Relaxed surfaces of ZrTi7N8 (Fm-3m)

Miller indices refer to the conventional cell with roughly a = 8.6 Å. A slab's termination, or an adsorbate's site, needn't be the most stable one. Unless it was free, the lattice is the bulk crystal's, which may come from another functional.

A (100) slab with S added as an adsorbate (N16STi14Zr2), relaxed in RPBE with the first 16 atoms held:
33
Lattice="6.1166 0 0 0 6.1166 0 0 0 21.5389" pbc="T T F"
N 0 0 6.197
N 3.058 0 6.279
N 0 3.058 6.279
N 3.058 3.058 6.256
Ti 1.542 1.542 6.43
Ti 4.575 1.542 6.43
Ti 1.542 4.575 6.43
Ti 4.575 4.575 6.43
Zr 0 0 8.464
Ti 3.058 0 8.464
N 1.565 1.565 8.464
N 4.551 1.565 8.464
Ti 0 3.058 8.464
Ti 3.058 3.058 8.464
N 1.565 4.551 8.464
N 4.551 4.551 8.464
N 3.075 0 10.613
Ti 1.547 1.596 10.594
Ti 4.576 1.607 10.588
Ti 1.547 4.521 10.594
Ti 4.576 4.51 10.588
N 6.102 0 10.685
N 3.061 3.058 10.702
N 6.115 3.058 10.691
Ti 0.024 0 12.616
Ti 3.079 0 12.57
N 1.531 1.407 12.631
N 1.531 4.71 12.631
N 4.602 1.511 12.832
N 4.601 4.605 12.832
Ti 6.107 3.059 12.912
Zr 2.971 3.058 13.12
S 1.203 3.059 14.986

A (100) slab with S added as an adsorbate (N16STi14Zr2), relaxed in RPBE with the first 16 atoms held:
33
Lattice="6.1166 0 0 0 6.1166 0 0 0 21.5389" pbc="T T F"
N 0 0 6.197
N 3.058 0 6.279
N 0 3.058 6.279
N 3.058 3.058 6.256
Ti 1.542 1.542 6.43
Ti 4.575 1.542 6.43
Ti 1.542 4.575 6.43
Ti 4.575 4.575 6.43
Zr 0 0 8.464
Ti 3.058 0 8.464
N 1.565 1.565 8.464
N 4.551 1.565 8.464
Ti 0 3.058 8.464
Ti 3.058 3.058 8.464
N 1.565 4.551 8.464
N 4.551 4.551 8.464
N 3.059 0.001 10.639
Ti 1.59 1.59 10.599
Ti 4.527 1.59 10.599
N 0.001 3.059 10.639
N 3.059 3.059 10.635
Ti 1.59 4.527 10.599
Ti 4.527 4.527 10.599
N 0.001 0.001 10.7
Ti 0 0 12.628
Ti 3.058 0.003 12.631
Ti 0.003 3.058 12.631
N 1.493 1.493 12.747
N 4.627 1.492 12.743
N 1.492 4.627 12.743
N 4.628 4.628 12.739
Zr 3.064 3.064 13.353
S 3.094 3.094 15.621

A (100) slab with S added as an adsorbate (N16STi14Zr2), relaxed in RPBE with the first 16 atoms held:
33
Lattice="6.1166 0 0 0 6.1166 0 0 0 21.5389" pbc="T T F"
N 0 0 6.197
N 3.058 0 6.279
N 0 3.058 6.279
N 3.058 3.058 6.256
Ti 1.542 1.542 6.43
Ti 4.575 1.542 6.43
Ti 1.542 4.575 6.43
Ti 4.575 4.575 6.43
Zr 0 0 8.464
Ti 3.058 0 8.464
N 1.565 1.565 8.464
N 4.551 1.565 8.464
Ti 0 3.058 8.464
Ti 3.058 3.058 8.464
N 1.565 4.551 8.464
N 4.551 4.551 8.464
N 3.058 0 10.645
Ti 1.59 1.492 10.582
Ti 4.525 1.492 10.583
N 6.116 3.058 10.645
Ti 1.59 4.624 10.582
Ti 4.525 4.625 10.583
N 6.115 0 10.694
N 3.058 3.058 10.673
Ti 6.115 0 12.644
Ti 6.115 3.058 12.585
N 1.468 1.52 12.751
N 4.646 1.521 12.752
Zr 3.056 3.058 12.835
N 1.468 4.596 12.751
N 4.646 4.596 12.752
Ti 3.057 0 13.153
S 3.053 0 15.298

A (100) slab with N8Ti4Zr2 beyond the crystal's formula (N40Ti32Zr6), relaxed in r2SCAN:
78
Lattice="6.0591 0 0 0 12.1182 0 0 0 23.5689" pbc="T T F"
Zr 0 0 7.5
N 1.44 1.689 7.531
N 4.62 1.689 7.531
N 1.556 4.534 7.479
N 4.503 4.534 7.479
Zr 0 6.059 7.481
N 1.556 7.585 7.479
N 4.503 7.585 7.479
N 1.44 10.429 7.531
N 4.62 10.429 7.531
Ti 3.03 2.95 7.637
Ti 3.03 9.168 7.637
Ti 0 3.069 7.694
Ti 3.03 6.059 7.661
Ti 0 9.049 7.694
N 0 0 9.608
Ti 1.581 1.44 9.603
Ti 4.478 1.44 9.603
N 3.03 3.021 9.588
N 0 6.059 9.633
N 3.03 6.059 9.627
N 3.03 9.097 9.588
Ti 1.581 10.678 9.603
Ti 4.478 10.678 9.603
N 3.03 0 9.728
N 0 3.038 9.66
Ti 1.533 4.574 9.655
Ti 4.526 4.574 9.655
Ti 1.533 7.544 9.655
Ti 4.526 7.544 9.655
N 0 9.08 9.66
Ti 0 0 11.705
Ti 3.03 6.059 11.683
N 1.469 1.477 11.771
N 4.59 1.477 11.771
Ti 0 3.03 11.784
Zr 3.03 3.03 11.784
N 1.469 4.582 11.798
N 4.59 4.582 11.798
N 1.469 7.536 11.798
N 4.59 7.536 11.798
Ti 0 9.089 11.784
Zr 3.03 9.089 11.784
N 1.469 10.641 11.771
N 4.59 10.641 11.771
Ti 3.03 0 11.886
Ti 0 6.059 11.864
N 3.03 6.059 13.841
N 0 0 13.936
N 3.03 0 13.942
Ti 1.533 1.485 13.914
Ti 4.526 1.485 13.914
N 0 3.021 13.909
N 0 9.097 13.909
Ti 1.533 10.633 13.914
Ti 4.526 10.633 13.914
N 3.03 3.038 13.981
Ti 1.581 4.619 13.965
Ti 4.478 4.619 13.965
N 0 6.059 13.961
Ti 1.581 7.5 13.965
Ti 4.478 7.5 13.965
N 3.03 9.08 13.981
Ti 3.03 0 15.907
Ti 0 2.99 15.875
Ti 3.03 3.109 15.932
Ti 3.03 9.009 15.932
Ti 0 9.128 15.875
N 1.44 4.37 16.038
N 4.62 4.37 16.038
N 1.44 7.748 16.038
N 4.62 7.748 16.038
Zr 0 0 16.088
N 1.556 1.526 16.09
N 4.503 1.526 16.09
Zr 0 6.059 16.068
N 1.556 10.593 16.09
N 4.503 10.593 16.09
